Relaxed point defects in Sb2SeSnGa4 (I-4)

Each is one defect in a periodic cell, named by the atoms that it adds and removes. Nearby atoms may have rearranged, and its site needn't be the most stable one. Unless it was free, the lattice is the bulk crystal's, which may come from another functional.

One Ga vacancy (Ga23Sb12Se6Sn6, charge -2, atomic moments summing to 0.6 μB), loosely relaxed in r2SCAN:
47
Lattice="3.0525 -9.1575 -5.9952 3.0525 9.1575 -5.9952 9.1575 -3.0525 5.9952" pbc="T T T"
Sb 6.091 0.017 -11.962
Sb 6.112 -3.008 -8.998
Sb 6.334 2.841 -8.92
Sn 8.871 0.462 -8.668
Ga 7.625 -4.641 -7.581
Ga 10.565 -1.352 -7.582
Ga 4.714 4.535 -7.585
Ga 4.582 -1.479 -7.461
Se 6.105 -6.077 -6.028
Sb 9.131 -3.049 -6.026
Se 6.069 -0.068 -5.998
Sb 3.097 3.016 -6.019
Se 6.106 6.086 -5.981
Ga 7.658 4.485 -4.636
Ga 10.768 -4.555 -4.511
Ga 7.508 -1.51 -4.506
Ga 4.669 1.407 -4.506
Ga 10.696 1.558 -4.549
Ga 7.511 -7.625 -4.409
Ga 4.602 -4.626 -4.439
Ga 13.731 -1.422 -4.45
Ga 4.718 7.785 -4.345
Sn 6.122 3.039 -3.07
Sb 9.199 -6.074 -3.036
Sn 6.131 -3.083 -2.987
Sn 12.251 -3.037 -3.01
Sb 3.057 -0.018 -2.973
Sb 9.138 -0.003 -3.033
Sn 12.209 3.003 -2.997
Sb 9.097 6.1 -3.044
Ga 10.671 -1.579 -1.558
Ga 10.668 -7.675 -1.529
Ga 7.684 -4.54 -1.497
Ga 4.558 -1.641 -1.508
Ga 1.544 1.576 -1.512
Ga 7.608 1.559 -1.533
Ga 10.679 4.542 -1.519
Sb 6.094 -6.275 -0.271
Se 9.145 -9.134 -0.011
Sb 12.193 -6.122 0.024
Se 9.172 -3.033 0.009
Sb 6.058 -0.011 0.032
Se 9.163 3.045 -0.014
Ga 10.622 -4.57 1.544
Ga 7.676 -1.535 1.536
Ga 10.687 1.539 1.501
Sn 9.181 0.011 2.995

One interstitial Se atom (Ga24Sb12Se7Sn6, charge -2), relaxed in r2SCAN:
49
Lattice="3.0525 -9.1575 -5.9952 3.0525 9.1575 -5.9952 9.1575 -3.0525 5.9952" pbc="T T T"
Sb 6.243 -3.039 -9.01
Sb 6.115 2.964 -9.006
Ga 4.659 -1.514 -7.597
Ga 4.57 4.534 -7.565
Ga 10.762 -1.469 -7.474
Ga 7.702 1.448 -7.524
Ga 7.643 -4.631 -7.439
Sb 3.21 -9.035 -6.026
Se 6.124 -6.147 -6.038
Sb 3.21 -3.073 -6.01
Se 6.091 0.015 -6.032
Se 6.009 5.991 -5.991
Sb 9.087 -2.947 -5.933
Se 12.243 0.008 -5.938
Sb 9.014 3.057 -5.795
Ga 7.824 -7.591 -4.602
Ga 4.587 1.506 -4.575
Ga 4.705 -4.725 -4.491
Ga 13.657 -1.604 -4.494
Ga 7.519 -1.432 -4.46
Ga 4.736 7.669 -4.493
Ga 10.726 1.52 -4.399
Ga 7.511 4.624 -4.269
Ga 10.264 -4.553 -4.18
Sn 6.279 -9.103 -3.05
Sb 2.981 0.045 -3.055
Sn 12.157 -3.189 -3.048
Sn 6.072 -3.092 -3.035
Sn 5.972 3.004 -2.998
Sb 9.116 0.011 -2.916
Sb 8.797 -5.988 -2.508
Ga 4.265 -1.826 -1.713
Ga 1.475 1.751 -1.657
Ga 10.651 -1.654 -1.565
Ga 11.025 4.603 -1.601
Ga 10.648 -7.549 -1.503
Ga 7.315 1.373 -1.541
Ga 7.408 -4.334 -1.168
Sb 5.848 -0.441 -0.198
Sb 12.167 -0.059 -0.059
Se 9.756 3.238 -0.133
Se 9.159 -3.004 0.083
Se 7.011 2.443 0.657
Ga 10.746 -4.578 1.381
Ga 10.769 1.685 1.388
Ga 7.615 -1.469 1.472
Sn 9.088 0.234 2.826
Sn 9.325 -6.099 2.875
Sb 6.205 -3.053 3.08

One interstitial Se atom (Ga24Sb12Se7Sn6, charge -1, atomic moments summing to 0.6 μB), relaxed in r2SCAN:
49
Lattice="3.0525 -9.1575 -5.9952 3.0525 9.1575 -5.9952 9.1575 -3.0525 5.9952" pbc="T T T"
Sb 6.258 -3.005 -9.003
Sb 6.12 2.968 -8.999
Ga 4.656 -1.505 -7.588
Ga 4.565 4.519 -7.557
Ga 10.774 -1.484 -7.466
Ga 7.715 1.461 -7.53
Ga 7.639 -4.617 -7.442
Se 6.119 -6.101 -6.013
Sb 3.163 -3.067 -6.032
Se 6.104 0.015 -6.04
Se 5.994 5.985 -5.978
Sb 9.089 -2.955 -5.937
Se 12.239 -0.008 -5.932
Sb 9.017 3.034 -5.783
Ga 7.838 -7.538 -4.608
Ga 4.591 1.495 -4.581
Ga 4.661 -4.677 -4.483
Ga 13.676 -1.596 -4.488
Ga 7.515 -1.439 -4.467
Ga 4.741 7.695 -4.51
Ga 10.733 1.505 -4.393
Ga 7.505 4.623 -4.28
Ga 10.326 -4.545 -4.218
Sb 2.969 0.049 -3.061
Sn 6.307 -9.11 -3.043
Sn 12.171 -3.164 -3.037
Sn 6.041 -3.045 -3.008
Sn 5.954 3.015 -3.008
Sb 9.117 -0.007 -2.928
Sb 8.856 -5.989 -2.544
Ga 4.219 -1.799 -1.668
Ga 10.631 -1.664 -1.554
Ga 7.322 1.377 -1.588
Ga 1.491 1.754 -1.635
Ga 10.997 4.596 -1.607
Ga 10.635 -7.618 -1.497
Ga 7.364 -4.388 -1.208
Sb 5.865 -0.419 -0.195
Sb 12.158 -0.071 -0.054
Se 9.745 3.232 -0.099
Sb 0.147 0.116 -0.04
Se 9.119 -3.036 0.051
Se 7.085 2.417 0.641
Ga 10.709 -4.571 1.382
Ga 10.79 1.682 1.41
Ga 7.638 -1.482 1.489
Sn 9.118 0.219 2.839
Sn 9.319 -6.115 2.888
Sb 6.201 -3.059 3.071

One interstitial Sb atom (Ga24Sb13Se6Sn6, charge +1), relaxed in r2SCAN:
49
Lattice="3.0525 -9.1575 -5.9952 3.0525 9.1575 -5.9952 9.1575 -3.0525 5.9952" pbc="T T T"
Sb 6.134 -3.027 -8.962
Sn 9.209 0.047 -8.849
Ga 7.691 -4.524 -7.458
Ga 4.682 -1.414 -7.496
Ga 7.6 1.478 -7.425
Ga 4.628 4.636 -7.378
Ga 10.733 -1.388 -7.328
Sb 3.184 -3.073 -6.032
Se 6.248 -5.975 -5.897
Sb 9.206 -3.007 -5.881
Se 6.125 0.032 -5.908
Sb 3.061 3.067 -5.923
Sb 3.356 -8.915 -5.643
Ga 7.572 4.577 -4.489
Ga 7.572 -7.535 -4.362
Ga 4.707 -4.552 -4.421
Ga 10.771 -4.621 -4.424
Ga 7.599 -1.469 -4.398
Ga 4.662 1.547 -4.424
Ga 10.689 1.502 -4.446
Ga 13.688 -1.421 -4.332
Ga 4.774 7.575 -4.328
Sb 3.077 0.031 -2.968
Sb 9.203 -6.083 -2.908
Sb 3.104 -6.028 -2.897
Sn 12.23 -3.054 -2.949
Sn 6.135 -3.009 -2.917
Sb 9.13 0.039 -2.875
Sn 6.112 3.089 -2.919
Ga 9.48 3.365 -2.549
Ga 10.721 -7.693 -1.489
Ga 7.716 -4.468 -1.485
Ga 4.534 -1.571 -1.507
Ga 10.695 -1.566 -1.481
Ga 7.507 1.525 -1.363
Ga 1.705 1.719 -1.382
Sb 6.156 -6.068 0.01
Se 3.05 -3 0.026
Se 9.186 -3.027 0.046
Se 9.244 -9.135 0.082
Sb 5.945 0.013 0.074
Se 9.048 2.959 0.098
Ga 10.781 -4.563 1.429
Ga 7.681 -1.414 1.483
Ga 10.625 1.561 1.562
Sn 9.343 -6.189 2.931
Sb 6.039 -2.899 2.993
Sn 9.214 -0.012 3.057
Sb 8.657 -3.59 3.804

One interstitial Sb atom (Ga24Sb13Se6Sn6, charge +3), relaxed in r2SCAN:
49
Lattice="3.0525 -9.1575 -5.9952 3.0525 9.1575 -5.9952 9.1575 -3.0525 5.9952" pbc="T T T"
Sb 6.036 -0.02 -11.857
Sb 6.144 -3.066 -8.967
Sn 9.133 0.015 -8.935
Sb 6.108 3.08 -8.945
Ga 7.675 -4.592 -7.478
Ga 4.686 -1.447 -7.515
Ga 7.557 1.446 -7.467
Ga 10.664 -1.416 -7.409
Ga 4.651 4.648 -7.421
Sb 3.23 -3.185 -6.07
Sb 9.174 -3.049 -5.922
Se 6.092 0.003 -5.932
Se 12.157 0.048 -5.904
Se 6.126 6.089 -5.93
Se 6.21 -6.001 -5.845
Ga 7.584 -1.483 -4.454
Ga 4.626 1.556 -4.475
Ga 10.636 1.554 -4.456
Ga 7.576 -7.572 -4.352
Ga 4.696 -4.587 -4.367
Ga 10.713 -4.6 -4.396
Ga 13.596 -1.412 -4.387
Ga 7.605 4.546 -4.449
Ga 4.689 7.572 -4.44
Sb 9.178 -6.095 -2.892
Sn 12.228 -3.094 -2.947
Sn 6.155 -3.01 -2.93
Sb 3.075 -0.009 -2.921
Sb 9.167 -0.015 -2.948
Sn 12.199 2.996 -2.922
Sn 6.103 3.057 -2.946
Sb 9.118 6.121 -2.89
Ga 7.672 -4.496 -1.452
Ga 4.539 -1.653 -1.454
Ga 10.674 -1.617 -1.506
Ga 7.636 1.552 -1.533
Ga 10.608 -7.723 -1.419
Ga 1.692 1.762 -1.299
Ga 10.475 4.314 -1.284
Sb 5.945 0.125 -0.052
Sb 6.084 -6.093 -0.014
Sb 12.205 -0.015 -0.011
Se 9.191 -3.062 0.075
Se 9.03 2.902 0.163
Ga 10.851 -4.802 1.455
Ga 7.483 -1.329 1.47
Ga 10.703 1.488 1.556
Sb 9.153 -3.092 3.122
Sn 9.151 0.028 3.079

One interstitial Sb atom (Ga24Sb13Se6Sn6, charge -1), relaxed in r2SCAN:
49
Lattice="3.0525 -9.1575 -5.9952 3.0525 9.1575 -5.9952 9.1575 -3.0525 5.9952" pbc="T T T"
Sb 6.056 -0.011 -11.871
Sb 6.171 -3.319 -9.211
Sb 6.142 3.018 -8.907
Ga 4.74 -1.768 -7.737
Ga 7.908 1.516 -7.655
Ga 7.665 -4.655 -7.471
Ga 10.716 -1.474 -7.51
Ga 4.631 4.628 -7.447
Sb 6.72 -0.495 -6.418
Se 4.533 0.775 -6.195
Se 6.099 -6.104 -5.971
Sb 3.092 -3.06 -6.032
Se 12.223 -0.014 -5.957
Sb 9.16 -3.043 -5.945
Sb 9.235 3.025 -5.925
Ga 7.727 -7.614 -4.617
Ga 10.722 -4.586 -4.52
Ga 7.6 4.588 -4.468
Ga 4.601 -4.6 -4.449
Ga 13.645 -1.531 -4.35
Ga 10.815 1.472 -4.429
Ga 4.667 7.585 -4.441
Ga 7.684 -1.571 -4.277
Ga 4.253 1.888 -4.133
Sn 6.297 -9.141 -3.154
Sb 9.154 -6.084 -2.999
Sn 12.236 -3.205 -2.963
Sb 9.183 6.092 -2.978
Sn 6.101 -3.103 -2.939
Sb 9.328 -0.085 -2.937
Sn 6.162 3.063 -2.948
Sb 2.951 0.053 -2.837
Ga 7.745 1.513 -1.637
Ga 10.629 -7.675 -1.489
Ga 4.579 -1.559 -1.535
Ga 10.736 4.52 -1.527
Ga 7.645 -4.545 -1.449
Ga 10.79 -1.692 -1.424
Ga 1.432 1.588 -1.389
Sb 6.23 -0.016 -0.091
Se 9.057 3.127 -0.07
Se 3.102 -3.037 0.016
Se 9.17 -3.058 0.055
Sb 12.011 0.2 0.054
Ga 10.365 1.62 1.42
Ga 10.711 -4.538 1.514
Ga 7.707 -1.545 1.544
Sn 9.254 -6.11 3.002
Sn 9.122 0.021 3.056

One interstitial Sb atom (Ga24Sb13Se6Sn6, charge -3), loosely relaxed in r2SCAN:
49
Lattice="3.0525 -9.1575 -5.9952 3.0525 9.1575 -5.9952 9.1575 -3.0525 5.9952" pbc="T T T"
Sb 6.153 -3.172 -8.956
Sn 8.992 0.031 -8.866
Sb 5.99 3.183 -8.865
Ga 4.7 -1.529 -7.514
Ga 10.651 -1.366 -7.415
Ga 7.552 1.586 -7.422
Ga 4.361 4.687 -7.374
Ga 7.737 -4.548 -7.325
Se 6.189 -0.013 -5.92
Se 12.198 0.076 -5.925
Se 5.939 6.042 -5.859
Sb 9.214 -2.945 -5.821
Se 6.056 -5.762 -5.741
Sb 3.096 2.956 -5.738
Ga 10.884 -4.55 -4.487
Ga 13.804 -1.455 -4.536
Ga 10.755 1.568 -4.458
Ga 4.498 7.695 -4.51
Ga 4.75 1.36 -4.352
Ga 7.272 -7.421 -4.32
Ga 4.541 -4.416 -4.33
Ga 7.599 -1.449 -4.306
Ga 7.51 4.565 -4.263
Sb 9.309 -6.233 -3.106
Sb 3.053 -0.23 -3.097
Sn 12.392 -3.025 -2.997
Sb 9.329 0.026 -2.916
Sn 6.154 -3.049 -2.824
Sn 6.143 2.908 -2.706
Ga 2.063 1.968 -1.848
Ga 10.805 -7.947 -1.686
Ga 10.763 4.948 -1.666
Ga 7.839 -4.644 -1.574
Ga 10.856 -1.61 -1.456
Ga 8.231 1.917 -1.425
Ga 4.416 -1.747 -1.345
Sb 5.082 0.647 -0.501
Sb 0.252 0.352 -0.214
Sb 12.241 -6.213 -0.132
Se 9.34 -3.177 -0.11
Se 9.52 3.556 -0.058
Sb 6.107 -6.012 0.063
Ga 6.793 -1.949 0.241
Sb 7.624 0.636 0.773
Ga 10.673 -4.689 1.311
Ga 10.689 0.855 2.257
Sb 6.037 -2.75 2.878
Sn 9.124 -5.959 2.994
Sn 8.684 -0.92 2.966

One interstitial Sb atom (Ga24Sb13Se6Sn6, charge +2, atomic moments summing to 0.6 μB), relaxed in r2SCAN:
49
Lattice="3.0525 -9.1575 -5.9952 3.0525 9.1575 -5.9952 9.1575 -3.0525 5.9952" pbc="T T T"
Sb 6.159 -3.083 -8.951
Sn 9.115 0.022 -8.952
Sb 6.108 3.069 -8.969
Ga 7.721 -4.581 -7.45
Ga 4.684 -1.464 -7.511
Ga 7.56 1.459 -7.471
Ga 4.612 4.616 -7.455
Ga 10.623 -1.422 -7.425
Sb 3.217 -3.18 -6.05
Sb 3.06 3.004 -5.992
Sb 15.187 -3.092 -5.91
Sb 9.197 -3.036 -5.887
Se 6.1 -0.003 -5.931
Se 12.153 0.026 -5.928
Se 6.088 6.074 -5.949
Se 6.295 -5.925 -5.785
Ga 10.653 1.548 -4.463
Ga 7.562 4.554 -4.467
Ga 4.665 7.574 -4.451
Ga 4.706 -4.567 -4.353
Ga 10.743 -4.62 -4.387
Ga 7.578 -1.483 -4.434
Ga 13.625 -1.44 -4.435
Ga 4.626 1.517 -4.443
Ga 7.587 -7.556 -4.339
Sn 12.259 -3.088 -2.963
Sb 9.194 -6.102 -2.88
Sn 6.142 -2.992 -2.902
Sb 3.04 -0.019 -2.915
Sb 9.171 -0.008 -2.948
Sn 6.11 3.048 -2.948
Sn 12.187 3.004 -2.939
Sb 9.053 6.127 -2.912
Ga 7.679 -4.494 -1.46
Ga 10.68 -1.625 -1.528
Ga 7.659 1.567 -1.521
Ga 10.617 -7.735 -1.41
Ga 4.513 -1.642 -1.44
Ga 10.454 4.33 -1.362
Ga 1.725 1.744 -1.2
Sb 5.937 0.138 -0.056
Sb 6.08 -6.088 -0.008
Se 9.199 -3.055 0.016
Se 9.064 2.897 0.168
Ga 10.821 -4.79 1.466
Ga 7.445 -1.32 1.484
Ga 10.716 1.454 1.579
Sb 9.143 -2.996 3.08
Sn 9.17 -0.003 3.112

One interstitial Sb atom (Ga24Sb13Se6Sn6, charge -2, atomic moments summing to 0.5 μB), relaxed in r2SCAN:
49
Lattice="3.0525 -9.1575 -5.9952 3.0525 9.1575 -5.9952 9.1575 -3.0525 5.9952" pbc="T T T"
Sb 6.129 -3.146 -8.948
Sn 9.007 0.027 -8.894
Sb 5.988 3.162 -8.865
Ga 4.679 -1.507 -7.504
Ga 10.675 -1.369 -7.459
Ga 7.553 1.562 -7.438
Ga 4.357 4.648 -7.369
Ga 7.746 -4.513 -7.344
Se 6.179 -0.02 -5.926
Se 5.925 6.028 -5.863
Sb 9.241 -2.933 -5.839
Se 6.095 -5.736 -5.719
Sb 3.062 2.909 -5.745
Ga 10.904 -4.535 -4.505
Ga 13.795 -1.454 -4.542
Ga 10.738 1.549 -4.461
Ga 4.496 7.695 -4.52
Ga 4.729 1.334 -4.364
Ga 7.309 -7.413 -4.314
Ga 4.531 -4.425 -4.312
Ga 7.601 -1.444 -4.33
Ga 7.504 4.57 -4.287
Sb 9.314 -6.193 -3.086
Sb 3.052 -0.243 -3.057
Sn 12.375 -3.009 -2.993
Sb 9.293 0.036 -2.908
Sn 6.156 -3.036 -2.84
Sn 6.106 2.929 -2.753
Ga 2.106 1.977 -1.801
Ga 10.793 4.936 -1.678
Ga 10.776 -7.868 -1.616
Ga 7.8 -4.643 -1.59
Ga 10.791 -1.635 -1.459
Ga 8.212 1.999 -1.477
Ga 4.431 -1.754 -1.31
Sb 5.122 0.64 -0.492
Sb 0.248 0.359 -0.222
Sb 12.241 -6.182 -0.094
Se 9.3 -3.219 -0.101
Se 9.52 3.56 -0.068
Se 9.141 -9.084 0.057
Sb 6.095 -6.039 0.052
Ga 6.801 -1.964 0.282
Sb 7.698 0.525 0.65
Ga 10.65 -4.691 1.363
Ga 10.784 0.805 2.32
Sb 6.06 -2.785 2.847
Sn 9.113 -6.004 3.007
Sn 8.686 -0.782 3.027

One interstitial Sn atom (Ga24Sb12Se6Sn7, charge +2), relaxed in r2SCAN:
49
Lattice="3.0525 -9.1575 -5.9952 3.0525 9.1575 -5.9952 9.1575 -3.0525 5.9952" pbc="T T T"
Sb 6.039 -3.04 -8.971
Sn 9.15 0.006 -8.99
Sb 6.108 3.049 -8.961
Ga 4.547 -1.441 -7.481
Ga 7.553 1.411 -7.51
Ga 4.599 4.639 -7.514
Ga 7.457 -4.807 -7.373
Ga 10.796 -1.367 -7.361
Sb 3.058 -3.063 -5.977
Se 6.064 0.015 -5.979
Se 6.104 6.09 -6.008
Se 5.999 -6.244 -5.912
Sb 9.109 -3.079 -5.919
Ga 7.809 4.333 -4.586
Ga 4.39 7.849 -4.583
Ga 7.642 -7.67 -4.482
Ga 4.611 -4.617 -4.458
Ga 10.786 -4.636 -4.493
Ga 4.559 1.523 -4.515
Ga 10.786 1.495 -4.457
Ga 7.514 -1.459 -4.45
Ga 13.665 -1.472 -4.44
Sb 9.202 -6.125 -3.026
Sn 6.104 -3.086 -3.004
Sn 12.191 -3.046 -3.004
Sb 3.057 -0.022 -3.009
Sb 9.157 0.011 -3.015
Sn 6.091 2.987 -3
Sn 6.082 6.068 -3.028
Ga 7.723 -4.508 -1.59
Ga 1.538 1.573 -1.605
Ga 10.718 -7.667 -1.533
Ga 4.554 -1.625 -1.548
Ga 10.628 -1.603 -1.543
Ga 7.678 1.57 -1.508
Ga 10.632 4.458 -1.545
Sb 6.266 -6.253 -0.154
Sb 12.038 -12.076 -0.145
Sb 6.1 -0.029 -0.051
Sb 12.186 -0.005 -0.05
Se 9.155 -3.062 -0.011
Se 9.161 3.041 -0.019
Se 9.238 -9.083 0.064
Ga 10.627 -4.554 1.498
Ga 7.693 -1.525 1.468
Ga 10.634 1.513 1.471
Sn 9.184 -6.094 2.997
Sb 6.127 -3.065 2.986
Sn 9.153 0.011 2.97

One interstitial Sn atom (Ga24Sb12Se6Sn7, charge -2), loosely relaxed in r2SCAN:
49
Lattice="3.0525 -9.1575 -5.9952 3.0525 9.1575 -5.9952 9.1575 -3.0525 5.9952" pbc="T T T"
Sb 6.052 -0.006 -11.851
Sb 6.181 -3.374 -9.239
Sb 6.15 3.029 -8.902
Ga 4.862 -1.77 -7.713
Ga 7.875 1.518 -7.607
Ga 7.69 -4.661 -7.466
Ga 10.674 -1.47 -7.498
Ga 4.638 4.642 -7.446
Sn 6.709 -0.456 -6.393
Se 4.474 0.76 -6.195
Sb 3.109 -3.045 -6.064
Se 6.096 -6.108 -5.973
Se 12.218 -0.017 -5.955
Sb 9.125 -3.024 -5.914
Sb 9.247 3.023 -5.918
Ga 7.723 -7.635 -4.624
Ga 4.588 -4.59 -4.458
Ga 10.707 -4.572 -4.534
Ga 7.61 4.585 -4.462
Ga 10.806 1.456 -4.415
Ga 4.66 7.576 -4.412
Ga 7.625 -1.511 -4.277
Ga 13.63 -1.533 -4.315
Ga 4.233 1.907 -4.157
Sn 6.268 -9.111 -3.133
Sb 9.15 -6.09 -3.007
Sn 6.166 3.039 -2.959
Sn 12.27 -3.273 -2.947
Sn 6.116 -3.121 -2.942
Sb 9.352 -0.135 -2.929
Sb 2.956 0.058 -2.843
Ga 7.775 1.494 -1.666
Ga 10.631 -7.671 -1.486
Ga 4.587 -1.57 -1.55
Ga 10.74 4.546 -1.538
Ga 7.65 -4.555 -1.438
Ga 10.842 -1.728 -1.417
Ga 1.428 1.582 -1.387
Sb 6.24 -0.015 -0.114
Se 9.041 3.151 -0.098
Se 3.111 -3.026 0.023
Sb 12 0.209 0.036
Se 9.174 -3.055 0.058
Ga 10.346 1.629 1.374
Ga 10.721 -4.542 1.5
Ga 7.706 -1.532 1.538
Sn 9.254 -6.102 2.995
Sb 6.119 -3.042 3.021
Sn 9.128 0.032 3.049

One interstitial Sn atom (Ga24Sb12Se6Sn7, charge +1, atomic moments summing to 0.6 μB), relaxed in r2SCAN:
49
Lattice="3.0525 -9.1575 -5.9952 3.0525 9.1575 -5.9952 9.1575 -3.0525 5.9952" pbc="T T T"
Sb 6.02 -3.051 -8.955
Sb 6.129 3.039 -8.964
Sn 9.174 -0.019 -8.944
Ga 4.624 4.657 -7.556
Ga 4.539 -1.428 -7.493
Ga 7.572 1.417 -7.499
Ga 7.436 -4.807 -7.352
Ga 10.834 -1.356 -7.259
Sb 9.086 -3.086 -5.96
Sb 3.089 -3.03 -5.964
Se 6.061 0.021 -5.993
Se 5.976 -6.285 -5.912
Ga 7.775 4.349 -4.567
Ga 4.407 7.827 -4.564
Ga 7.628 -7.703 -4.481
Ga 4.626 -4.63 -4.468
Ga 10.745 -4.631 -4.522
Ga 7.529 -1.47 -4.491
Ga 4.561 1.543 -4.527
Ga 13.665 -1.461 -4.428
Ga 10.798 1.508 -4.443
Sb 9.194 -6.135 -3.034
Sn 6.133 -3.092 -3.036
Sn 12.17 -3.055 -3.024
Sb 3.049 -0.004 -3.025
Sb 9.161 0.002 -3.035
Sn 6.067 2.996 -2.977
Sn 6.089 6.1 -3.033
Sb 9.16 6.094 -2.974
Ga 7.711 -4.526 -1.584
Ga 4.557 -1.627 -1.603
Ga 1.507 1.54 -1.585
Ga 10.763 -7.626 -1.531
Ga 10.622 -1.608 -1.548
Ga 7.669 1.556 -1.527
Ga 10.617 4.452 -1.528
Sb 12.02 -12.112 -0.111
Sb 6.253 -6.246 -0.122
Se 3.07 -3.056 -0.074
Sb 6.094 -0.048 -0.066
Sb 12.201 0.007 -0.087
Se 9.143 -3.061 -0.01
Se 9.146 3.018 -0.012
Se 9.334 -8.993 0.1
Ga 10.619 -4.548 1.495
Ga 7.668 -1.539 1.485
Ga 10.642 1.493 1.465
Sn 9.171 -6.071 3.004
Sn 9.157 0.001 2.969

One interstitial Sn atom (Ga24Sb12Se6Sn7, charge -1, atomic moments summing to 0.6 μB), relaxed in r2SCAN:
49
Lattice="3.0525 -9.1575 -5.9952 3.0525 9.1575 -5.9952 9.1575 -3.0525 5.9952" pbc="T T T"
Sb 6.057 -0.013 -11.877
Sb 6.155 -3.162 -9.064
Sb 6.14 3.046 -8.947
Ga 7.927 1.594 -7.708
Ga 4.564 -1.632 -7.648
Ga 7.652 -4.662 -7.483
Ga 10.679 -1.487 -7.506
Ga 4.627 4.614 -7.44
Sn 6.84 -0.383 -6.42
Se 4.481 0.624 -6.273
Se 6.104 -6.11 -5.979
Se 12.213 -0.03 -5.974
Sb 9.139 -3.07 -5.944
Se 6.133 6.11 -5.948
Ga 7.764 -7.63 -4.654
Ga 10.701 -4.622 -4.567
Ga 4.607 -4.582 -4.469
Ga 7.61 4.582 -4.463
Ga 13.651 -1.521 -4.372
Ga 10.8 1.454 -4.443
Ga 4.682 7.632 -4.419
Ga 7.638 -1.567 -4.302
Ga 4.34 1.712 -4.14
Sn 6.324 -9.101 -3.156
Sb 9.159 -6.094 -3.013
Sn 12.142 -3.148 -3.045
Sb 9.301 -0.086 -2.957
Sn 6.16 3.046 -2.959
Sb 9.18 6.1 -2.969
Sn 6.106 -3.116 -2.933
Sb 2.935 -0.004 -2.809
Ga 7.779 1.539 -1.628
Ga 10.613 -7.706 -1.512
Ga 7.672 -4.542 -1.452
Ga 4.571 -1.602 -1.508
Ga 10.723 4.518 -1.519
Ga 10.774 -1.632 -1.415
Ga 1.442 1.593 -1.39
Sb 6.26 -0.032 -0.121
Sb 12.188 -6.137 -0.027
Se 9.117 3.097 -0.038
Sb 6.201 -6.117 0.06
Se 9.186 -3.053 0.053
Sb 12.088 0.156 0.109
Ga 10.667 -4.567 1.531
Ga 7.719 -1.544 1.541
Ga 10.482 1.648 1.493
Sn 9.218 -6.136 3.023
Sn 9.151 0.025 3.038

One interstitial Ga atom (Ga25Sb12Se6Sn6, charge +1), relaxed in r2SCAN:
49
Lattice="3.0525 -9.1575 -5.9952 3.0525 9.1575 -5.9952 9.1575 -3.0525 5.9952" pbc="T T T"
Sb 6.082 -3.073 -9.024
Ga 7.566 -4.673 -7.563
Ga 10.688 -1.477 -7.588
Ga 4.647 4.625 -7.581
Ga 7.631 1.471 -7.539
Ga 4.63 -1.435 -7.425
Sb 9.015 -2.957 -6.124
Sb 3.163 2.932 -6.119
Se 6.098 -6.11 -6.024
Se 6.149 0.043 -5.961
Sb 9.155 3.031 -6.001
Se 6.086 6.084 -6.002
Se 12.12 -0.105 -5.947
Ga 10.551 -4.431 -4.587
Ga 7.574 -7.623 -4.511
Ga 4.651 -4.625 -4.502
Ga 13.696 -1.569 -4.488
Ga 7.554 -1.485 -4.469
Ga 4.67 1.495 -4.477
Ga 10.716 1.479 -4.475
Ga 7.58 4.588 -4.495
Ga 4.619 7.617 -4.509
Sn 6.094 -9.151 -3.03
Sb 3.071 -6.134 -3.044
Sb 9.127 -6.089 -2.999
Ga 12.181 -6.119 -3.04
Sn 12.181 -3.087 -3.01
Sn 6.075 -3.046 -3.01
Sb 3.043 0.015 -3.011
Sb 9.148 -0.009 -2.979
Sn 12.202 3.014 -3.007
Sn 6.115 3.056 -2.998
Sb 9.156 6.081 -3.002
Ga 7.608 -4.51 -1.522
Ga 4.513 -1.602 -1.534
Ga 10.617 -1.642 -1.531
Ga 1.534 1.581 -1.527
Ga 7.635 1.571 -1.519
Ga 10.65 4.469 -1.543
Ga 10.557 -7.789 -1.442
Sb 12.157 -6.131 0.037
Se 9.117 -3.051 0.008
Sb 6.074 -0.017 -0.027
Se 9.135 3.038 0.008
Sb 12.192 6.075 -0.043
Ga 10.78 1.358 1.406
Ga 10.583 -4.535 1.54
Ga 7.64 -1.535 1.507
Sn 9.145 -0.006 2.983

Se in place of one Ga atom (Ga23Sb12Se7Sn6, charge +1), relaxed in r2SCAN:
48
Lattice="3.0525 -9.1575 -5.9952 3.0525 9.1575 -5.9952 9.1575 -3.0525 5.9952" pbc="T T T"
Sb 6.07 -3.063 -8.965
Ga 7.655 -4.653 -7.599
Ga 4.497 -1.59 -7.456
Se 7.77 1.761 -7.52
Ga 4.586 4.652 -7.471
Ga 10.624 -1.45 -7.443
Se 6.135 -6.101 -6.062
Sb 9.107 -3.087 -5.977
Se 12.219 -0.051 -5.963
Sb 3.085 3.007 -5.988
Se 5.878 -0.293 -5.879
Se 6.05 6.174 -5.939
Ga 7.669 -7.519 -4.574
Ga 4.757 -4.518 -4.596
Ga 10.798 -4.57 -4.518
Ga 7.485 -1.569 -4.466
Ga 4.623 1.359 -4.506
Ga 10.744 1.408 -4.476
Ga 7.529 4.61 -4.483
Ga 13.728 -1.566 -4.409
Ga 4.529 7.689 -4.407
Sn 6.212 -9.054 -3.077
Sb 3.13 -5.93 -3.09
Sn 6.088 2.973 -3.078
Sb 9.236 -6.088 -3.02
Sb 9.122 -0.057 -3.034
Sb 3.019 -0.025 -2.967
Sn 12.157 3.045 -3.003
Sb 9.095 6.145 -2.992
Sn 6.107 -3.078 -2.915
Sn 12.225 -3.084 -2.946
Ga 7.803 -4.455 -1.567
Ga 7.681 1.589 -1.576
Ga 10.626 -7.77 -1.535
Ga 4.524 -1.598 -1.502
Ga 10.677 -1.576 -1.541
Ga 1.518 1.576 -1.54
Ga 10.608 4.523 -1.528
Sb 6.123 0.004 -0.052
Sb 12.104 -6.199 0.004
Se 9.19 -3.019 0.021
Se 9.161 3.038 -0.014
Sb 6.32 -5.94 0.053
Ga 10.614 -4.58 1.532
Ga 7.662 -1.53 1.518
Ga 10.661 1.53 1.488
Sn 9.163 0.002 2.971
Sb 9.128 -3.04 5.974
